Relaxed structures: amorphous Ga0.6Zr0.4O1.24N0.31 on 4H-SiC

The learned potential PET-MAD made the insulator by melting and quenching. DFT then relaxed each cell, the stacks only partly.

A periodic stack with two interfaces, and hydrogen caps where the channel is cut (C120Ga25H24N15O61Si120Zr17), relaxed in r2SCAN:
382
Lattice="9.2284 5.328 0 -9.2284 5.328 0 0 0 43.9699" pbc="T T T"
Si -1.516 2.662 0.035
Si -0.01 5.321 0.01
Si 4.626 7.927 0.003
Si -4.609 7.97 0.019
Si 6.168 5.27 0.056
C -0.001 1.772 0.641
C 3.06 1.772 0.573
C -4.626 4.408 0.6
C -1.557 4.437 0.614
C 1.535 4.446 0.632
C 4.615 4.415 0.636
C -3.078 7.079 0.618
C 0.021 7.087 0.62
C 3.077 7.074 0.606
C 6.176 7.068 0.605
C -1.534 9.742 0.648
C 1.534 9.757 0.578
Si 0.001 1.776 2.518
Si 3.071 1.774 2.498
Si -4.618 4.433 2.502
Si -1.543 4.442 2.512
Si 1.539 4.445 2.513
Si 4.614 4.434 2.523
Si -3.076 7.096 2.508
Si 0.009 7.102 2.506
Si 3.071 7.098 2.499
Si 6.158 7.096 2.517
Si -1.537 9.762 2.521
Si 1.538 9.764 2.49
C -1.538 0.888 3.142
C 1.538 0.888 3.142
C -6.152 3.552 3.142
C -3.076 3.552 3.142
C 0 3.552 3.142
C 3.076 3.552 3.142
C 6.152 3.552 3.142
C -4.614 6.216 3.142
C -1.538 6.216 3.142
C 1.538 6.216 3.142
C 4.614 6.216 3.142
C 0 8.88 3.142
Si -1.538 0.888 5.036
Si 1.538 0.888 5.036
Si -6.152 3.552 5.036
Si -3.076 3.552 5.036
Si 0 3.552 5.036
Si 3.076 3.552 5.036
Si 6.152 3.552 5.036
Si -4.614 6.216 5.036
Si -1.538 6.216 5.036
Si 1.538 6.216 5.036
Si 4.614 6.216 5.036
Si 0 8.88 5.036
C -3.076 1.776 5.666
C 0 1.776 5.666
C 3.076 1.776 5.666
C -7.69 4.44 5.666
C -4.614 4.44 5.666
C -1.538 4.44 5.666
C 1.538 4.44 5.666
C 4.614 4.44 5.666
C 7.69 4.44 5.666
C -3.076 7.104 5.666
C 0 7.104 5.666
C 3.076 7.104 5.666
Si -3.076 1.776 7.554
Si 0 1.776 7.554
Si 3.076 1.776 7.554
Si -7.69 4.44 7.554
Si -4.614 4.44 7.554
Si -1.538 4.44 7.554
Si 1.538 4.44 7.554
Si 4.614 4.44 7.554
Si 7.69 4.44 7.554
Si -3.076 7.104 7.554
Si 0 7.104 7.554
Si 3.076 7.104 7.554
C 0 0 8.178
C -4.614 2.664 8.178
C -1.538 2.664 8.178
C 1.538 2.664 8.178
C 4.614 2.664 8.178
C -6.152 5.328 8.178
C -3.076 5.328 8.178
C 0 5.328 8.178
C 3.076 5.328 8.178
C 6.152 5.328 8.178
C -1.538 7.992 8.178
C 1.538 7.992 8.178
Si 0 0 10.071
Si -4.614 2.664 10.071
Si -1.538 2.664 10.071
Si 1.538 2.664 10.071
Si 4.614 2.664 10.071
Si -6.152 5.328 10.071
Si -3.076 5.328 10.071
Si 0 5.328 10.071
Si 3.076 5.328 10.071
Si 6.152 5.328 10.071
Si -1.538 7.992 10.071
Si 1.538 7.992 10.071
C -3.076 1.776 10.702
C 0 1.776 10.702
C 3.076 1.776 10.702
C -7.69 4.44 10.702
C -4.614 4.44 10.702
C -1.538 4.44 10.702
C 1.538 4.44 10.702
C 4.614 4.44 10.702
C 7.69 4.44 10.702
C -3.076 7.104 10.702
C 0 7.104 10.702
C 3.076 7.104 10.702
H -3.076 1.776 11.772
H 0 1.776 11.772
H 3.076 1.776 11.772
H -7.69 4.44 11.772
H -4.614 4.44 11.772
H -1.538 4.44 11.772
H 1.538 4.44 11.772
H 4.614 4.44 11.772
H 7.69 4.44 11.772
H -3.076 7.104 11.772
H 0 7.104 11.772
H 3.076 7.104 11.772
H -3.076 1.776 15.632
H 0 1.776 15.632
H 3.076 1.776 15.632
H -7.69 4.44 15.632
H -4.614 4.44 15.632
H -1.538 4.44 15.632
H 1.538 4.44 15.632
H 4.614 4.44 15.632
H 7.69 4.44 15.632
H -3.076 7.104 15.632
H 0 7.104 15.632
H 3.076 7.104 15.632
C -3.076 1.776 16.702
C 0 1.776 16.702
C 3.076 1.776 16.702
C -7.69 4.44 16.702
C -4.614 4.44 16.702
C -1.538 4.44 16.702
C 1.538 4.44 16.702
C 4.614 4.44 16.702
C 7.69 4.44 16.702
C -3.076 7.104 16.702
C 0 7.104 16.702
C 3.076 7.104 16.702
Si 0 0 17.333
Si -4.614 2.664 17.333
Si -1.538 2.664 17.333
Si 1.538 2.664 17.333
Si 4.614 2.664 17.333
Si -6.152 5.328 17.333
Si -3.076 5.328 17.333
Si 0 5.328 17.333
Si 3.076 5.328 17.333
Si 6.152 5.328 17.333
Si -1.538 7.992 17.333
Si 1.538 7.992 17.333
C 0 0 19.227
C -4.614 2.664 19.227
C -1.538 2.664 19.227
C 1.538 2.664 19.227
C 4.614 2.664 19.227
C -6.152 5.328 19.227
C -3.076 5.328 19.227
C 0 5.328 19.227
C 3.076 5.328 19.227
C 6.152 5.328 19.227
C -1.538 7.992 19.227
C 1.538 7.992 19.227
Si -3.076 1.776 19.85
Si 0 1.776 19.85
Si 3.076 1.776 19.85
Si -7.69 4.44 19.85
Si -4.614 4.44 19.85
Si -1.538 4.44 19.85
Si 1.538 4.44 19.85
Si 4.614 4.44 19.85
Si 7.69 4.44 19.85
Si -3.076 7.104 19.85
Si 0 7.104 19.85
Si 3.076 7.104 19.85
C -3.076 1.776 21.738
C 0 1.776 21.738
C 3.076 1.776 21.738
C -7.69 4.44 21.738
C -4.614 4.44 21.738
C -1.538 4.44 21.738
C 1.538 4.44 21.738
C 4.614 4.44 21.738
C 7.69 4.44 21.738
C -3.076 7.104 21.738
C 0 7.104 21.738
C 3.076 7.104 21.738
Si -1.538 0.888 22.368
Si 1.538 0.888 22.368
Si -6.152 3.552 22.368
Si -3.076 3.552 22.368
Si 0 3.552 22.368
Si 3.076 3.552 22.368
Si 6.152 3.552 22.368
Si -4.614 6.216 22.368
Si -1.538 6.216 22.368
Si 1.538 6.216 22.368
Si 4.614 6.216 22.368
Si 0 8.88 22.368
C -1.538 0.888 24.262
C 1.538 0.888 24.262
C -6.152 3.552 24.262
C -3.076 3.552 24.262
C 0 3.552 24.262
C 3.076 3.552 24.262
C 6.152 3.552 24.262
C -4.614 6.216 24.262
C -1.538 6.216 24.262
C 1.538 6.216 24.262
C 4.614 6.216 24.262
C 0 8.88 24.262
Si -3.081 1.781 24.881
Si -0.003 1.78 24.905
Si 3.078 1.777 24.88
Si -7.689 4.448 24.892
Si -4.611 4.434 24.927
Si -1.538 4.437 24.903
Si 1.534 4.445 24.882
Si 4.603 4.446 24.884
Si -3.07 7.095 24.914
Si -0.002 7.106 24.889
Si 3.078 7.104 24.889
Si -1.526 9.769 24.906
C -3.092 1.787 26.761
C -0.001 1.807 26.808
C 3.088 1.796 26.771
C -1.532 4.432 26.795
C -7.673 4.475 26.773
C 1.524 4.462 26.764
C 4.583 4.468 26.777
C 7.719 4.457 26.8
C -3.057 7.087 26.821
C 0.008 7.118 26.776
C 3.068 7.114 26.771
C -4.602 4.425 26.859
Si 4.637 2.684 27.335
Si 6.156 5.34 27.307
Si 1.542 8.032 27.343
Si -1.569 2.655 27.408
Si 1.552 2.705 27.371
Si -0.012 5.347 27.388
Si -6.126 5.356 27.404
Si 3.017 5.364 27.436
Si 0.049 0.045 27.497
Si -3.042 5.285 27.529
Si -1.505 8 27.451
Si 4.597 7.952 27.464
O 6.107 5.279 28.947
O 4.68 2.763 29.005
O 1.696 2.853 29.025
O 1.58 8.15 28.987
O -1.713 2.521 29.068
O -2.928 5.101 29.134
O -0.015 5.403 29.051
O -6.109 5.514 29.069
O 2.758 5.482 29.089
O 4.537 7.672 29.108
N 0.303 0.225 29.18
N -1.48 8.031 29.172
Ga -2.978 8.883 29.787
Ga -0.278 1.734 30.149
Ga -7.582 4.606 30.053
Ga 1.36 4.544 30.231
Ga 2.775 7.183 30.158
Zr 3.19 1.962 30.309
Ga -0.495 6.93 30.288
Ga -1.908 4.282 30.507
Zr 5.833 6.617 30.573
N -0.12 3.485 31.053
O 1.143 6.469 31.149
O 7.697 6.129 31.2
O 5.762 4.452 31.309
N 2.619 8.852 31.277
O 2.707 3.666 31.39
O -1.735 6.048 31.418
O 3.989 6.422 31.434
O -7.332 6.222 31.505
N -3.163 3.274 31.643
O -4.514 7.205 31.62
Ga -4.92 3.873 32.004
O -0.398 8.752 32.064
Ga 4.486 3.594 32.501
Zr 7.496 4.797 32.839
Zr 1.305 8.13 32.889
Zr -2.957 6.467 32.97
Zr 0.525 3.17 33.081
Ga -6.651 5.927 33.249
O 5.998 6.268 33.206
Ga 4.175 6.309 33.305
Ga -2.34 2.716 33.359
N -4.847 5.247 33.425
O -0.67 1.704 33.496
N -3.071 8.485 33.504
O -1.178 4.325 33.673
O 3.46 7.936 33.699
O 3.597 4.666 33.837
O 2.344 2.316 33.888
O -7.716 4.61 34.088
O 1.089 6.745 34.307
Ga -5.018 3.932 34.822
O -1.985 6.545 34.802
O -1.124 9.847 34.8
O -3.37 2.982 34.892
O 0.781 3.822 35.198
Ga -0.856 5.185 35.394
Zr 2.855 3.599 35.557
Zr -2.418 8.414 35.63
O 4.733 2.879 35.796
Ga 1.721 6.79 36.04
Zr 0.498 9.979 36.119
O 2.173 8.545 36.368
Ga -0.141 2.779 36.527
N -4.721 4.495 36.625
O 3.067 5.527 36.612
O 2.555 1.854 36.692
Ga -3.157 3.376 36.701
O 0.24 6.028 36.797
N -1.468 4.064 36.906
O -0.566 8.582 36.945
Zr -4.623 6.539 37.04
N -0.392 1.047 37.114
O 6.453 4.419 37.428
N -2.709 6.937 37.39
O 5.513 7.156 37.682
O 1.026 3.465 37.903
Zr -6.128 3.91 38.177
O -7.822 4.92 38.243
Ga 3.909 6.09 38.249
Zr 7.116 6.011 38.305
Zr -0.168 5.062 38.559
Zr -1.775 8.122 38.644
Zr 1.578 1.632 38.658
O -5.56 6.047 38.784
O 2.84 7.455 38.886
O -0.384 6.919 39.607
N 4.311 5.119 39.801
O 7.597 4.624 39.891
O -1.468 4.206 39.951
O 0.041 1.83 40.065
O -3.367 7.588 40.053
O 2.851 2.456 40.21
O -4.911 4.176 40.163
O 1.141 4.676 40.152
O -2.716 1.624 40.292
Ga 2.858 4.279 40.671
Zr -4.948 6.481 40.781
Zr -3.047 3.602 40.98
Ga -1.127 0.752 41.075
Ga 0.067 3.565 41.261
Ga 4.83 6.154 41.276
Ga 0.013 7.089 41.446
Ga -2.86 8.725 41.454
Ga 3.112 8.74 41.55
N 1.566 7.922 42.147
N 4.67 7.828 42.233
O -1.486 2.746 42.32
O 1.402 2.861 42.349
O -3.236 5.219 42.258
O 3.248 5.211 42.303
O 6.156 5.16 42.314
O -6.076 5.279 42.264
O -0.082 5.326 42.327
N -1.449 7.922 42.279
O -4.524 7.957 42.322
O -0.091 0.069 42.351
Si -6.163 5.32 43.949
Si -3.102 5.313 43.931
Si 3.078 5.289 43.949
Si 1.541 7.968 43.888
Si 1.504 2.688 43.952
Si 9.208 5.326 43.958
Si -1.51 7.961 43.96
